Relaxed structures from a DFT study of atomic Ni adsorbed on Al/Ni-terminated NiAl(110) precovered with 6.4 Al(CH3) per nm²

They can include metastable forms and reference structures, such as a clean host or a free molecule. Learned potentials proposed many of the starting structures, and made any amorphous part.

A slab (Al38C6H18Ni33), relaxed in rev-vdW-DF2 with the first 32 atoms held:
95
Lattice="9.9787 0 0 -3.3262 9.408 0 0 0 25" pbc="T T F"
Ni 0 0 6
Al 2.495 0 6
Ni 4.989 0 6
Al 7.484 0 6
Al -0.832 2.352 6
Ni 1.663 2.352 6
Al 4.158 2.352 6
Ni 6.652 2.352 6
Ni -1.663 4.704 6
Al 0.832 4.704 6
Ni 3.326 4.704 6
Al 5.821 4.704 6
Al -2.495 7.056 6
Ni 0 7.056 6
Al 2.495 7.056 6
Ni 4.989 7.056 6
Al 0.832 1.176 8.037
Ni 3.326 1.176 8.037
Al 5.821 1.176 8.037
Ni 8.316 1.176 8.037
Ni 0 3.528 8.037
Al 2.495 3.528 8.037
Ni 4.989 3.528 8.037
Al 7.484 3.528 8.037
Al -0.832 5.88 8.037
Ni 1.663 5.88 8.037
Al 4.158 5.88 8.037
Ni 6.653 5.88 8.037
Ni -1.663 8.232 8.037
Al 0.832 8.232 8.037
Ni 3.326 8.232 8.037
Al 5.821 8.232 8.037
Al -0.82 2.356 10.008
Ni 6.669 2.374 10.016
Ni -1.653 4.717 10.04
Al 5.823 4.715 10.008
Ni 1.673 2.337 10.083
Al 4.146 2.336 10.052
Al 0.85 4.712 10.069
Ni 3.322 4.709 10.075
Ni -0.005 7.047 10.076
Al 2.493 7.042 10.109
Al -2.492 7.075 10.069
Ni 4.974 7.059 10.083
Ni -3.318 9.405 10.075
Al -0.843 9.401 10.109
Ni 1.641 9.375 10.101
Al 4.148 9.391 10.052
Ni 8.351 1.212 11.958
Al 5.884 1.262 11.994
Ni -0.022 3.487 11.986
Ni 5.014 3.571 11.958
Ni 6.624 5.844 11.987
Ni 3.324 1.21 12.15
Al 2.532 3.5 12.133
Al -0.849 5.851 12.082
Al 0.769 8.14 12.104
Ni 3.362 8.239 12.149
Al 5.785 8.255 12.134
Al 0.811 1.195 12.19
Al 7.497 3.544 12.181
Ni 1.695 5.794 12.232
Al 4.185 5.865 12.19
Ni -1.752 8.232 12.233
Ni 5.036 0.062 13.772
Al 7.42 0.357 14.044
Al 4.522 2.409 14.044
Al 0.67 4.52 13.98
Al 7.371 6.839 13.981
Al 2.364 7.149 14.144
Al -0.696 9.315 14.145
C 8.241 0.586 15.826
H 9.333 0.69 15.77
C 4.471 3.255 15.828
H 4.216 4.323 15.774
C 0.381 4.143 15.888
C 7.13 6.431 15.889
C 2.134 0.227 16.042
H -0.443 3.422 16
H 6.723 5.414 15.998
C 2.83 6.782 16.04
H 1.74 1.253 16.137
H 3.929 6.769 16.138
H 7.836 1.5 16.292
H 5.467 3.167 16.294
H 1.282 3.704 16.346
H 2.449 5.828 16.427
H -1.902 6.485 16.447
H 6.423 7.132 16.362
H -1.952 8.948 16.436
H 3.753 2.754 16.495
H 0.127 5.05 16.457
H 4.674 9.152 16.494
H 3.028 0.156 16.682
H 2.452 7.591 16.685

A slab (Al38C6H18Ni33), relaxed in rev-vdW-DF2 with the first 32 atoms held:
95
Lattice="9.9787 0 0 -3.3262 9.408 0 0 0 25" pbc="T T F"
Ni 0 0 6
Al 2.495 0 6
Ni 4.989 0 6
Al 7.484 0 6
Al -0.832 2.352 6
Ni 1.663 2.352 6
Al 4.158 2.352 6
Ni 6.652 2.352 6
Ni -1.663 4.704 6
Al 0.832 4.704 6
Ni 3.326 4.704 6
Al 5.821 4.704 6
Al -2.495 7.056 6
Ni 0 7.056 6
Al 2.495 7.056 6
Ni 4.989 7.056 6
Al 0.832 1.176 8.037
Ni 3.326 1.176 8.037
Al 5.821 1.176 8.037
Ni 8.316 1.176 8.037
Ni 0 3.528 8.037
Al 2.495 3.528 8.037
Ni 4.989 3.528 8.037
Al 7.484 3.528 8.037
Al -0.832 5.88 8.037
Ni 1.663 5.88 8.037
Al 4.158 5.88 8.037
Ni 6.653 5.88 8.037
Ni -1.663 8.232 8.037
Al 0.832 8.232 8.037
Ni 3.326 8.232 8.037
Al 5.821 8.232 8.037
Al -0.821 2.356 10.009
Ni 6.668 2.374 10.017
Ni -1.655 4.716 10.037
Al 5.821 4.715 10.009
Ni 1.672 2.338 10.085
Al 4.145 2.337 10.052
Al 0.849 4.712 10.068
Ni 3.321 4.71 10.076
Ni -0.005 7.049 10.072
Al 2.493 7.043 10.109
Al -2.493 7.075 10.068
Ni 4.973 7.06 10.085
Ni -3.318 9.405 10.076
Al -0.843 9.402 10.109
Ni 1.641 9.377 10.101
Al 4.148 9.391 10.052
Ni 8.35 1.211 11.96
Al 5.884 1.264 11.993
Ni -0.022 3.488 11.987
Ni 5.01 3.572 11.96
Ni 6.622 5.846 11.987
Al 2.529 3.504 12.139
Al -0.85 5.854 12.072
Al 0.767 8.141 12.103
Al 5.787 8.256 12.138
Al 0.81 1.196 12.192
Ni 3.322 1.213 12.152
Al 7.497 3.546 12.179
Ni 1.692 5.797 12.227
Al 4.184 5.866 12.193
Ni -1.752 8.231 12.229
Ni 3.362 8.239 12.152
Ni 5.034 0.063 13.771
Al 7.416 0.361 14.046
Al 4.524 2.408 14.047
Al 0.653 4.538 13.98
Al 7.385 6.832 13.98
Al 2.366 7.151 14.143
Al -0.699 9.32 14.143
C 8.245 0.57 15.828
H 9.063 1.305 15.793
C 4.45 3.254 15.831
H 4.9 4.257 15.805
C 0.306 4.21 15.888
C 7.178 6.395 15.887
C 2.124 0.149 16.049
H -0.671 3.712 15.998
H 7.115 5.302 16.002
C 2.744 6.752 16.05
H 3.413 3.359 16.187
H 5.337 9.027 16.194
H 1.068 3.548 16.328
H 2.922 5.688 16.254
H 6.25 6.827 16.295
H -2.255 9.327 16.263
H 2.315 1.191 16.35
H 3.633 7.317 16.374
H 0.287 5.139 16.476
H -1.962 6.758 16.499
H 7.5 0.91 16.564
H 4.995 2.646 16.57
H 1.903 7.088 16.679
H -0.572 8.916 16.687

A slab (Al38C6H18Ni33), relaxed in rev-vdW-DF2 with the first 32 atoms held:
95
Lattice="9.9787 0 0 -3.3262 9.408 0 0 0 25" pbc="T T F"
Ni 0 0 6
Al 2.495 0 6
Ni 4.989 0 6
Al 7.484 0 6
Al -0.832 2.352 6
Ni 1.663 2.352 6
Al 4.158 2.352 6
Ni 6.652 2.352 6
Ni -1.663 4.704 6
Al 0.832 4.704 6
Ni 3.326 4.704 6
Al 5.821 4.704 6
Al -2.495 7.056 6
Ni 0 7.056 6
Al 2.495 7.056 6
Ni 4.989 7.056 6
Al 0.832 1.176 8.037
Ni 3.326 1.176 8.037
Al 5.821 1.176 8.037
Ni 8.316 1.176 8.037
Ni 0 3.528 8.037
Al 2.495 3.528 8.037
Ni 4.989 3.528 8.037
Al 7.484 3.528 8.037
Al -0.832 5.88 8.037
Ni 1.663 5.88 8.037
Al 4.158 5.88 8.037
Ni 6.653 5.88 8.037
Ni -1.663 8.232 8.037
Al 0.832 8.232 8.037
Ni 3.326 8.232 8.037
Al 5.821 8.232 8.037
Ni 0 0 10.046
Al 2.488 0.004 10.02
Ni 4.989 0 10.034
Al 4.165 9.404 10.02
Ni 6.631 2.341 10.051
Al -0.825 2.361 10.058
Ni 1.65 2.363 10.085
Al 4.153 2.364 10.059
Ni -1.663 4.704 10.107
Al 0.84 4.708 10.097
Ni 3.327 4.704 10.104
Al 5.813 4.7 10.097
Al 2.5 7.044 10.059
Ni 5.003 7.045 10.085
Al 7.478 7.046 10.058
Ni 0.022 7.067 10.051
Ni 8.341 1.141 11.991
Ni 3.295 1.16 11.989
Ni 3.358 8.248 11.989
Ni -1.688 8.266 11.991
Al 5.86 1.11 12.119
Ni -0.025 3.449 12.147
Al 7.386 3.456 12.051
Al 2.437 3.553 12.142
Al 4.216 5.854 12.142
Al -0.732 5.951 12.051
Ni 6.678 5.958 12.147
Al 0.793 8.298 12.119
Al 0.847 1.15 12.185
Ni 4.896 3.438 12.2
Ni 1.758 5.97 12.2
Al 5.806 8.258 12.185
Ni -1.663 4.704 13.764
Al 4.011 2.14 13.988
Al 2.642 7.269 13.988
Al 8.815 2.344 14.064
Al 5.918 4.577 14.109
Al 0.736 4.83 14.109
Al -2.161 7.064 14.064
H 8.301 0.65 15.937
C 8.909 1.566 15.876
C 3.934 1.667 15.894
C 2.721 7.742 15.894
C -2.252 7.838 15.878
H -1.637 8.749 15.941
H 3.625 0.616 16.001
C 1.239 4.607 16.021
C 5.415 4.802 16.022
H 3.027 8.794 15.999
H -0.033 1.293 16.134
H 6.693 8.118 16.136
H 4.363 4.578 16.244
H 2.291 4.832 16.243
H 1.031 3.573 16.337
H 5.623 5.837 16.336
H 4.916 1.786 16.377
H 3.214 2.294 16.442
H 3.445 7.118 16.441
H 1.741 7.621 16.379
H 8.547 2.277 16.635
H 6.039 4.142 16.646
H 0.616 5.268 16.645
H -1.895 7.123 16.635

A slab (Al38C6H18Ni32), relaxed in rev-vdW-DF2 with the first 32 atoms held:
94
Lattice="9.9787 0 0 -3.3262 9.408 0 0 0 25" pbc="T T F"
Ni 0 0 6
Al 2.495 0 6
Ni 4.989 0 6
Al 7.484 0 6
Al -0.832 2.352 6
Ni 1.663 2.352 6
Al 4.158 2.352 6
Ni 6.652 2.352 6
Ni -1.663 4.704 6
Al 0.832 4.704 6
Ni 3.326 4.704 6
Al 5.821 4.704 6
Al -2.495 7.056 6
Ni 0 7.056 6
Al 2.495 7.056 6
Ni 4.989 7.056 6
Al 0.832 1.176 8.037
Ni 3.326 1.176 8.037
Al 5.821 1.176 8.037
Ni 8.316 1.176 8.037
Ni 0 3.528 8.037
Al 2.495 3.528 8.037
Ni 4.989 3.528 8.037
Al 7.484 3.528 8.037
Al -0.832 5.88 8.037
Ni 1.663 5.88 8.037
Al 4.158 5.88 8.037
Ni 6.653 5.88 8.037
Ni -1.663 8.232 8.037
Al 0.832 8.232 8.037
Ni 3.326 8.232 8.037
Al 5.821 8.232 8.037
Ni 6.645 2.34 10.044
Al 9.142 2.356 10.013
Ni -1.654 4.716 10.044
Al 5.828 4.699 10.012
Ni 0.007 0.007 10.073
Al 2.489 0.004 10.119
Ni 1.659 2.343 10.074
Al 4.14 2.325 10.064
Al 0.849 4.728 10.064
Ni 3.329 4.706 10.066
Al 2.504 7.049 10.116
Al -2.475 7.082 10.064
Ni 0.016 7.075 10.08
Ni 4.988 7.052 10.065
Ni 1.651 9.387 10.08
Al 4.141 9.384 10.064
Ni 8.313 1.222 11.976
Ni -0.044 3.516 11.976
Ni 5.034 3.536 11.974
Ni 6.66 5.835 11.973
Al 5.82 1.18 12.083
Al 2.492 3.53 12.078
Al 4.221 5.836 12.141
Al -0.837 5.88 12.083
Al 0.841 8.226 12.12
Al 5.818 8.235 12.075
Al 0.775 1.216 12.172
Al 7.484 3.528 12.196
Ni 3.314 1.22 12.254
Ni 1.672 5.834 12.25
Ni -1.708 8.23 12.254
Ni 3.372 8.237 12.251
Al 7.607 0.215 13.975
Al 4.294 2.56 13.976
Al 0.666 4.517 13.975
Al 7.328 6.862 13.975
Al 2.54 7.022 14.095
Al -0.791 9.38 14.098
C 7.839 0.588 15.896
C 4.487 2.972 15.893
C 0.377 4.179 15.894
C 6.977 6.551 15.888
H 8.138 1.638 16.035
H -0.546 3.595 16.03
H 4.838 4.009 16.013
H 6.04 5.983 15.999
C 2.695 6.907 16.063
C -0.706 9.319 16.073
H 1.207 3.6 16.331
H 7.782 5.957 16.35
H 5.298 9.361 16.336
H 5.232 2.314 16.369
H 3.541 2.862 16.445
H 2.657 5.861 16.402
H 3.642 7.342 16.415
H 3.555 0.35 16.454
H 6.914 0.415 16.467
H 1.784 0.483 16.511
H 0.283 5.112 16.472
H 6.88 7.487 16.459
H -0.778 8.288 16.451
H 1.874 7.449 16.561
